Relaxed structures from a DFT study of MoO2Cl2 adsorbed on Ru(0001), with a quarter layer of O in hcp hollows (2×2)

They can include metastable forms and reference structures, such as a clean host or a free molecule. Learned potentials proposed many of the starting structures, and made any amorphous part.

A slab (Cl2MoO6Ru64), relaxed in r2SCAN+rVV10 with the first 32 atoms held:
73
Lattice="10.788 0 0 -5.394 9.3427 0 0 0 28" pbc="T T F"
Ru 0 1.557 5
Ru 2.697 1.557 5
Ru 5.394 1.557 5
Ru 8.091 1.557 5
Ru -1.349 3.893 5
Ru 1.349 3.893 5
Ru 4.045 3.893 5
Ru 6.743 3.893 5
Ru -2.697 6.229 5
Ru 0 6.229 5
Ru 2.697 6.229 5
Ru 5.394 6.229 5
Ru -4.045 8.564 5
Ru -1.349 8.564 5
Ru 1.349 8.564 5
Ru 4.045 8.564 5
Ru 1.349 0.779 7.126
Ru 4.045 0.779 7.126
Ru 6.743 0.779 7.126
Ru 9.44 0.779 7.126
Ru 0 3.114 7.126
Ru 2.697 3.114 7.126
Ru 5.394 3.114 7.126
Ru 8.091 3.114 7.126
Ru -1.349 5.45 7.126
Ru 1.349 5.45 7.126
Ru 4.045 5.45 7.126
Ru 6.743 5.45 7.126
Ru -2.697 7.786 7.126
Ru 0 7.786 7.126
Ru 2.697 7.786 7.126
Ru 5.394 7.786 7.126
Ru -0.001 1.56 9.225
Ru 5.399 1.556 9.215
Ru 1.331 3.888 9.218
Ru -2.687 6.22 9.241
Ru 2.72 6.234 9.197
Ru 2.702 1.534 9.269
Ru 8.095 1.533 9.278
Ru -1.34 3.91 9.284
Ru 4.065 3.906 9.259
Ru 6.719 3.906 9.28
Ru -0.007 6.204 9.256
Ru 5.398 6.202 9.268
Ru -4.028 8.576 9.273
Ru -1.364 8.57 9.276
Ru 1.364 8.573 9.268
Ru 4.026 8.586 9.258
Ru 2.692 3.134 11.286
Ru 8.078 3.105 11.283
Ru -0.006 3.164 11.331
Ru 1.338 5.405 11.26
Ru 0.007 7.806 11.332
Ru 5.38 7.781 11.269
Ru -2.721 7.887 11.344
Ru 2.702 7.877 11.341
Ru 1.429 0.72 11.355
Ru 3.966 0.731 11.353
Ru 6.834 0.738 11.355
Ru 9.347 0.724 11.355
Ru 5.392 3.211 11.357
Ru -1.287 5.378 11.443
Ru 4.117 5.422 11.366
Ru 6.638 5.411 11.359
O -0.018 1.526 12.467
O 5.409 1.557 12.459
O -2.785 6.271 12.467
O 2.629 6.278 12.64
O 0.042 7.771 13.407
Cl 2.6 3.154 13.594
O -0.637 5.023 13.553
Mo 0.716 6.138 13.578
Cl 1.741 6.015 15.599

A slab (Cl2MoO6Ru64), relaxed in r2SCAN+rVV10 with the first 32 atoms held:
73
Lattice="10.788 0 0 -5.394 9.3427 0 0 0 28" pbc="T T F"
Ru 0 1.557 5
Ru 2.697 1.557 5
Ru 5.394 1.557 5
Ru 8.091 1.557 5
Ru -1.349 3.893 5
Ru 1.349 3.893 5
Ru 4.045 3.893 5
Ru 6.743 3.893 5
Ru -2.697 6.229 5
Ru 0 6.229 5
Ru 2.697 6.229 5
Ru 5.394 6.229 5
Ru -4.045 8.564 5
Ru -1.349 8.564 5
Ru 1.349 8.564 5
Ru 4.045 8.564 5
Ru 1.349 0.779 7.126
Ru 4.045 0.779 7.126
Ru 6.743 0.779 7.126
Ru 9.44 0.779 7.126
Ru 0 3.114 7.126
Ru 2.697 3.114 7.126
Ru 5.394 3.114 7.126
Ru 8.091 3.114 7.126
Ru -1.349 5.45 7.126
Ru 1.349 5.45 7.126
Ru 4.045 5.45 7.126
Ru 6.743 5.45 7.126
Ru -2.697 7.786 7.126
Ru 0 7.786 7.126
Ru 2.697 7.786 7.126
Ru 5.394 7.786 7.126
Ru 5.396 1.545 9.214
Ru 8.087 1.533 9.247
Ru 0.012 1.555 9.248
Ru -1.346 3.912 9.223
Ru 1.346 3.912 9.247
Ru -2.69 6.228 9.229
Ru 2.697 6.229 9.227
Ru -4.025 8.555 9.245
Ru 2.708 1.537 9.251
Ru 4.061 3.89 9.275
Ru 6.724 3.897 9.286
Ru 0.006 6.189 9.285
Ru 5.396 6.208 9.273
Ru -1.368 8.578 9.261
Ru 1.377 8.569 9.278
Ru 4.026 8.571 9.258
Ru 1.384 0.708 11.33
Ru 3.984 0.723 11.338
Ru 9.396 0.79 11.329
Ru -0.052 3.076 11.311
Ru 2.669 3.099 11.306
Ru 8.111 3.089 11.261
Ru 0 7.798 11.275
Ru 5.389 7.809 11.265
Ru -2.688 7.855 11.325
Ru 2.703 7.892 11.346
Ru 6.807 0.73 11.356
Ru 5.392 3.196 11.361
Ru -1.3 5.425 11.393
Ru 1.283 5.439 11.381
Ru 4.143 5.403 11.352
Ru 6.644 5.408 11.355
O 5.387 1.54 12.487
O -2.787 6.26 12.483
O 2.786 6.265 12.462
O -0.956 2.216 12.944
O 2.374 3.085 13.309
O 1.265 0.598 13.453
Cl -0.006 5.434 13.457
Mo 0.824 2.278 13.702
Cl 0.321 2.715 15.87

A slab (Cl2MoO6Ru64), relaxed in r2SCAN+rVV10 with the first 32 atoms held:
73
Lattice="10.788 0 0 -5.394 9.3427 0 0 0 28" pbc="T T F"
Ru 0 1.557 5
Ru 2.697 1.557 5
Ru 5.394 1.557 5
Ru 8.091 1.557 5
Ru -1.349 3.893 5
Ru 1.349 3.893 5
Ru 4.045 3.893 5
Ru 6.743 3.893 5
Ru -2.697 6.229 5
Ru 0 6.229 5
Ru 2.697 6.229 5
Ru 5.394 6.229 5
Ru -4.045 8.564 5
Ru -1.349 8.564 5
Ru 1.349 8.564 5
Ru 4.045 8.564 5
Ru 1.349 0.779 7.126
Ru 4.045 0.779 7.126
Ru 6.743 0.779 7.126
Ru 9.44 0.779 7.126
Ru 0 3.114 7.126
Ru 2.697 3.114 7.126
Ru 5.394 3.114 7.126
Ru 8.091 3.114 7.126
Ru -1.349 5.45 7.126
Ru 1.349 5.45 7.126
Ru 4.045 5.45 7.126
Ru 6.743 5.45 7.126
Ru -2.697 7.786 7.126
Ru 0 7.786 7.126
Ru 2.697 7.786 7.126
Ru 5.394 7.786 7.126
Ru 2.708 1.533 9.246
Ru -0.002 1.554 9.22
Ru 5.405 1.553 9.223
Ru -2.689 6.231 9.212
Ru 2.705 6.231 9.222
Ru 8.087 1.537 9.261
Ru -1.325 3.905 9.261
Ru 1.33 3.906 9.253
Ru 4.07 3.904 9.26
Ru 6.732 3.91 9.264
Ru -0.002 6.202 9.272
Ru 5.403 6.208 9.254
Ru -4.019 8.575 9.265
Ru -1.373 8.575 9.272
Ru 1.374 8.577 9.263
Ru 4.026 8.579 9.275
Ru 3.95 0.747 11.342
Ru 1.433 0.759 11.335
Ru 2.687 3.106 11.253
Ru 8.109 3.103 11.265
Ru 5.396 3.223 11.336
Ru 1.267 5.378 11.341
Ru 4.146 5.376 11.334
Ru 6.679 5.398 11.345
Ru -0.003 7.788 11.292
Ru 5.393 7.776 11.324
Ru 6.803 0.756 11.394
Ru 9.404 0.772 11.37
Ru -0.008 3.208 11.352
Ru -1.27 5.4 11.356
Ru 2.679 7.845 11.394
Ru -2.688 7.88 11.355
O 2.727 6.12 12.445
O 5.324 1.634 12.464
O -2.679 6.237 12.473
O 0.042 1.572 12.664
Cl 1.183 8.462 13.295
O 5.268 7.583 13.363
Mo 5.102 9.303 13.801
O 9.158 0.178 14.79
Cl 1.605 0.486 14.96

A slab (Cl2MoO6Ru64, net moment 0.7 μB), relaxed in r2SCAN+rVV10 with the first 32 atoms held:
73
Lattice="10.788 0 0 -5.394 9.3427 0 0 0 28" pbc="T T F"
Ru 0 1.557 5
Ru 2.697 1.557 5
Ru 5.394 1.557 5
Ru 8.091 1.557 5
Ru -1.349 3.893 5
Ru 1.349 3.893 5
Ru 4.045 3.893 5
Ru 6.743 3.893 5
Ru -2.697 6.229 5
Ru 0 6.229 5
Ru 2.697 6.229 5
Ru 5.394 6.229 5
Ru -4.045 8.564 5
Ru -1.349 8.564 5
Ru 1.349 8.564 5
Ru 4.045 8.564 5
Ru 1.349 0.779 7.126
Ru 4.045 0.779 7.126
Ru 6.743 0.779 7.126
Ru 9.44 0.779 7.126
Ru 0 3.114 7.126
Ru 2.697 3.114 7.126
Ru 5.394 3.114 7.126
Ru 8.091 3.114 7.126
Ru -1.349 5.45 7.126
Ru 1.349 5.45 7.126
Ru 4.045 5.45 7.126
Ru 6.743 5.45 7.126
Ru -2.697 7.786 7.126
Ru 0 7.786 7.126
Ru 2.697 7.786 7.126
Ru 5.394 7.786 7.126
Ru 0.009 1.555 9.235
Ru 5.398 1.557 9.234
Ru -2.691 6.196 9.188
Ru 2.703 6.224 9.216
Ru -4.054 8.594 9.231
Ru -1.335 8.595 9.229
Ru 2.702 1.536 9.281
Ru 8.096 1.533 9.278
Ru -1.323 3.902 9.265
Ru 1.325 3.907 9.282
Ru 4.075 3.902 9.286
Ru 6.72 3.903 9.264
Ru 0.006 6.201 9.261
Ru 5.397 6.201 9.264
Ru 1.372 8.569 9.282
Ru 4.027 8.571 9.28
Ru -2.695 7.729 11.159
Ru 2.695 3.14 11.283
Ru 8.093 3.131 11.271
Ru -0.02 7.773 11.306
Ru 5.417 7.774 11.307
Ru 1.443 0.737 11.383
Ru 3.959 0.745 11.383
Ru 6.836 0.739 11.362
Ru 9.357 0.744 11.359
Ru -0.006 3.206 11.36
Ru 5.397 3.201 11.359
Ru -1.302 5.421 11.359
Ru 1.262 5.401 11.361
Ru 4.139 5.396 11.363
Ru 6.705 5.426 11.354
Ru 2.699 7.875 11.358
O -0.034 1.588 12.483
O 5.445 1.583 12.483
O 2.702 6.21 12.469
O -2.692 6.36 12.762
O 2.705 0.396 13.104
Cl -0.227 7.852 13.728
Cl 5.63 7.856 13.727
Mo -2.691 8.004 13.914
O -2.697 7.912 15.584

A slab (Cl2MoO6Ru64), relaxed in rev-vdW-DF2 with the first 32 atoms held:
73
Lattice="10.8452 0 0 -5.4226 9.3922 0 0 0 28.1484" pbc="T T F"
Ru 0 1.565 5.027
Ru 2.711 1.565 5.027
Ru 5.423 1.565 5.027
Ru 8.134 1.565 5.027
Ru -1.356 3.914 5.027
Ru 1.356 3.914 5.027
Ru 4.066 3.914 5.027
Ru 6.779 3.914 5.027
Ru -2.711 6.262 5.027
Ru 0 6.262 5.027
Ru 2.711 6.262 5.027
Ru 5.423 6.262 5.027
Ru -4.066 8.609 5.027
Ru -1.356 8.609 5.027
Ru 1.356 8.609 5.027
Ru 4.066 8.609 5.027
Ru 1.356 0.783 7.164
Ru 4.066 0.783 7.164
Ru 6.779 0.783 7.164
Ru 9.49 0.783 7.164
Ru 0 3.131 7.164
Ru 2.711 3.131 7.164
Ru 5.423 3.131 7.164
Ru 8.134 3.131 7.164
Ru -1.356 5.479 7.164
Ru 1.356 5.479 7.164
Ru 4.066 5.479 7.164
Ru 6.779 5.479 7.164
Ru -2.711 7.827 7.164
Ru 0 7.827 7.164
Ru 2.711 7.827 7.164
Ru 5.423 7.827 7.164
Ru -2.705 6.227 9.237
Ru 2.715 1.547 9.328
Ru 8.138 1.544 9.326
Ru 0.012 1.565 9.285
Ru 5.424 1.565 9.284
Ru -1.334 3.921 9.311
Ru 1.333 3.928 9.328
Ru 4.094 3.924 9.331
Ru 6.759 3.923 9.31
Ru 0.004 6.238 9.309
Ru 5.426 6.237 9.311
Ru 2.718 6.26 9.265
Ru -4.078 8.64 9.281
Ru -1.34 8.642 9.279
Ru 1.377 8.614 9.33
Ru 4.049 8.616 9.328
Ru -2.71 7.773 11.221
Ru 2.709 3.161 11.344
Ru 8.136 3.152 11.331
Ru 1.446 0.749 11.443
Ru 6.87 0.746 11.422
Ru 3.985 0.759 11.443
Ru 9.409 0.752 11.418
Ru -0.005 3.222 11.421
Ru 5.424 3.217 11.419
Ru 1.272 5.434 11.419
Ru 4.157 5.428 11.421
Ru -1.315 5.455 11.414
Ru 6.747 5.46 11.408
Ru -0.023 7.818 11.374
Ru 5.447 7.819 11.375
Ru 2.713 7.916 11.418
O 2.716 6.247 12.536
O -0.038 1.6 12.554
O 5.479 1.596 12.555
O -2.706 6.414 12.844
O 2.721 0.405 13.188
Cl -0.243 7.908 13.788
Cl 5.674 7.911 13.787
Mo -2.705 8.059 13.964
O -2.712 7.956 15.649

A slab (Cl2MoO6Ru64, net moment 0.6 μB), relaxed in vdW-DF2 with the first 32 atoms held:
73
Lattice="11.1785 0 0 -5.5893 9.6809 0 0 0 29.0136" pbc="T T F"
Ru 0 1.613 5.181
Ru 2.795 1.613 5.181
Ru 5.589 1.613 5.181
Ru 8.384 1.613 5.181
Ru -1.398 4.034 5.181
Ru 1.398 4.034 5.181
Ru 4.191 4.034 5.181
Ru 6.987 4.034 5.181
Ru -2.795 6.455 5.181
Ru 0 6.455 5.181
Ru 2.795 6.455 5.181
Ru 5.589 6.455 5.181
Ru -4.191 8.874 5.181
Ru -1.398 8.874 5.181
Ru 1.398 8.874 5.181
Ru 4.191 8.874 5.181
Ru 1.398 0.807 7.384
Ru 4.191 0.807 7.384
Ru 6.987 0.807 7.384
Ru 9.782 0.807 7.384
Ru 0 3.227 7.384
Ru 2.795 3.227 7.384
Ru 5.589 3.227 7.384
Ru 8.384 3.227 7.384
Ru -1.398 5.647 7.384
Ru 1.398 5.647 7.384
Ru 4.191 5.647 7.384
Ru 6.987 5.647 7.384
Ru -2.795 8.068 7.384
Ru 0 8.068 7.384
Ru 2.795 8.068 7.384
Ru 5.589 8.068 7.384
Ru -2.789 6.418 9.524
Ru 2.801 6.453 9.541
Ru 0.014 1.61 9.568
Ru 2.799 1.594 9.614
Ru 5.587 1.611 9.567
Ru 8.388 1.588 9.614
Ru -1.373 4.048 9.6
Ru 4.223 4.048 9.621
Ru 6.964 4.049 9.597
Ru 1.37 4.052 9.616
Ru 0.005 6.427 9.599
Ru 5.59 6.426 9.601
Ru -4.208 8.909 9.564
Ru -1.378 8.91 9.561
Ru 1.422 8.88 9.622
Ru 4.171 8.881 9.619
Ru -2.793 8.019 11.546
Ru 2.792 3.254 11.683
Ru 8.386 3.252 11.672
Ru -0.019 8.052 11.715
Ru 5.609 8.052 11.716
Ru 1.498 0.757 11.787
Ru 4.102 0.769 11.786
Ru 7.094 0.764 11.776
Ru 9.687 0.77 11.771
Ru -0.01 3.336 11.775
Ru 5.596 3.33 11.774
Ru -1.336 5.607 11.777
Ru 1.297 5.59 11.775
Ru 4.3 5.583 11.778
Ru 6.936 5.613 11.769
Ru 2.797 8.172 11.77
O -0.032 1.649 12.886
O 5.641 1.645 12.889
O 2.8 6.431 12.87
O -2.788 6.617 13.224
O 2.802 0.262 13.597
Cl -0.256 8.103 14.246
Cl 5.853 8.105 14.245
Mo -2.789 8.223 14.459
O -2.793 8.14 16.163

A slab (Cl2MoO6Ru64), relaxed in rev-vdW-DF2 with the first 32 atoms held:
73
Lattice="10.8452 0 0 -5.4226 9.3922 0 0 0 28.1484" pbc="T T F"
Ru 0 1.565 5.027
Ru 2.711 1.565 5.027
Ru 5.423 1.565 5.027
Ru 8.134 1.565 5.027
Ru -1.356 3.914 5.027
Ru 1.356 3.914 5.027
Ru 4.066 3.914 5.027
Ru 6.779 3.914 5.027
Ru -2.711 6.262 5.027
Ru 0 6.262 5.027
Ru 2.711 6.262 5.027
Ru 5.423 6.262 5.027
Ru -4.066 8.609 5.027
Ru -1.356 8.609 5.027
Ru 1.356 8.609 5.027
Ru 4.066 8.609 5.027
Ru 1.356 0.783 7.164
Ru 4.066 0.783 7.164
Ru 6.779 0.783 7.164
Ru 9.49 0.783 7.164
Ru 0 3.131 7.164
Ru 2.711 3.131 7.164
Ru 5.423 3.131 7.164
Ru 8.134 3.131 7.164
Ru -1.356 5.479 7.164
Ru 1.356 5.479 7.164
Ru 4.066 5.479 7.164
Ru 6.779 5.479 7.164
Ru -2.711 7.827 7.164
Ru 0 7.827 7.164
Ru 2.711 7.827 7.164
Ru 5.423 7.827 7.164
Ru 2.72 1.548 9.305
Ru 8.13 1.543 9.297
Ru 0.011 1.568 9.298
Ru 5.424 1.553 9.263
Ru -1.355 3.932 9.273
Ru 1.349 3.93 9.304
Ru 4.082 3.909 9.317
Ru 6.763 3.913 9.329
Ru 0.006 6.228 9.318
Ru 5.424 6.243 9.315
Ru -2.702 6.26 9.276
Ru 2.707 6.257 9.274
Ru -4.053 8.603 9.293
Ru -1.374 8.628 9.312
Ru 1.38 8.621 9.326
Ru 4.053 8.614 9.3
Ru 8.158 3.113 11.325
Ru 5.416 7.85 11.323
Ru 1.387 0.716 11.396
Ru 4.011 0.731 11.399
Ru 6.834 0.739 11.415
Ru 9.449 0.797 11.391
Ru -0.049 3.126 11.41
Ru 2.684 3.122 11.368
Ru 5.422 3.206 11.416
Ru 4.171 5.428 11.401
Ru 6.675 5.432 11.405
Ru -1.318 5.458 11.447
Ru 1.299 5.462 11.439
Ru 0.001 7.825 11.361
Ru -2.716 7.901 11.38
Ru 2.73 7.944 11.402
O -2.823 6.285 12.54
O 2.822 6.292 12.514
O 5.414 1.552 12.561
O -0.997 2.193 12.986
O 2.374 3.128 13.379
Cl -0.001 6.367 13.364
O 1.268 0.612 13.522
Mo 0.817 2.308 13.757
Cl 0.182 3.033 15.818

A slab (Cl2MoO6Ru64), relaxed in vdW-DF2 with the first 32 atoms held:
73
Lattice="11.1785 0 0 -5.5893 9.6809 0 0 0 29.0136" pbc="T T F"
Ru 0 1.613 5.181
Ru 2.795 1.613 5.181
Ru 5.589 1.613 5.181
Ru 8.384 1.613 5.181
Ru -1.398 4.034 5.181
Ru 1.398 4.034 5.181
Ru 4.191 4.034 5.181
Ru 6.987 4.034 5.181
Ru -2.795 6.455 5.181
Ru 0 6.455 5.181
Ru 2.795 6.455 5.181
Ru 5.589 6.455 5.181
Ru -4.191 8.874 5.181
Ru -1.398 8.874 5.181
Ru 1.398 8.874 5.181
Ru 4.191 8.874 5.181
Ru 1.398 0.807 7.384
Ru 4.191 0.807 7.384
Ru 6.987 0.807 7.384
Ru 9.782 0.807 7.384
Ru 0 3.227 7.384
Ru 2.795 3.227 7.384
Ru 5.589 3.227 7.384
Ru 8.384 3.227 7.384
Ru -1.398 5.647 7.384
Ru 1.398 5.647 7.384
Ru 4.191 5.647 7.384
Ru 6.987 5.647 7.384
Ru -2.795 8.068 7.384
Ru 0 8.068 7.384
Ru 2.795 8.068 7.384
Ru 5.589 8.068 7.384
Ru 5.589 1.603 9.533
Ru 2.792 6.443 9.547
Ru 0.011 1.619 9.598
Ru 2.802 1.595 9.598
Ru 8.382 1.595 9.582
Ru 1.39 4.047 9.607
Ru 4.21 4.032 9.612
Ru 6.97 4.033 9.604
Ru -1.39 4.051 9.599
Ru 0.008 6.424 9.602
Ru 5.591 6.434 9.6
Ru -2.778 6.452 9.553
Ru -4.171 8.878 9.582
Ru -1.417 8.897 9.607
Ru 1.42 8.891 9.617
Ru 4.179 8.883 9.575
Ru 1.422 0.745 11.745
Ru 9.728 0.79 11.683
Ru 2.802 3.224 11.718
Ru 8.407 3.193 11.671
Ru -0.048 3.253 11.736
Ru 0.002 8.069 11.703
Ru 5.58 8.107 11.66
Ru -2.803 8.17 11.738
Ru 4.121 0.745 11.752
Ru 7.09 0.757 11.771
Ru 5.607 3.322 11.767
Ru -1.348 5.615 11.787
Ru 1.341 5.631 11.779
Ru 4.322 5.593 11.754
Ru 6.883 5.592 11.75
Ru 2.82 8.192 11.753
O 5.595 1.599 12.89
O -2.9 6.48 12.87
O 2.917 6.476 12.855
Cl 0.016 6.641 13.825
O -0.087 3.206 13.931
O 2.805 3.237 13.888
O 1.36 0.742 13.952
Mo 1.376 2.413 14.595
Cl 1.409 2.458 16.895
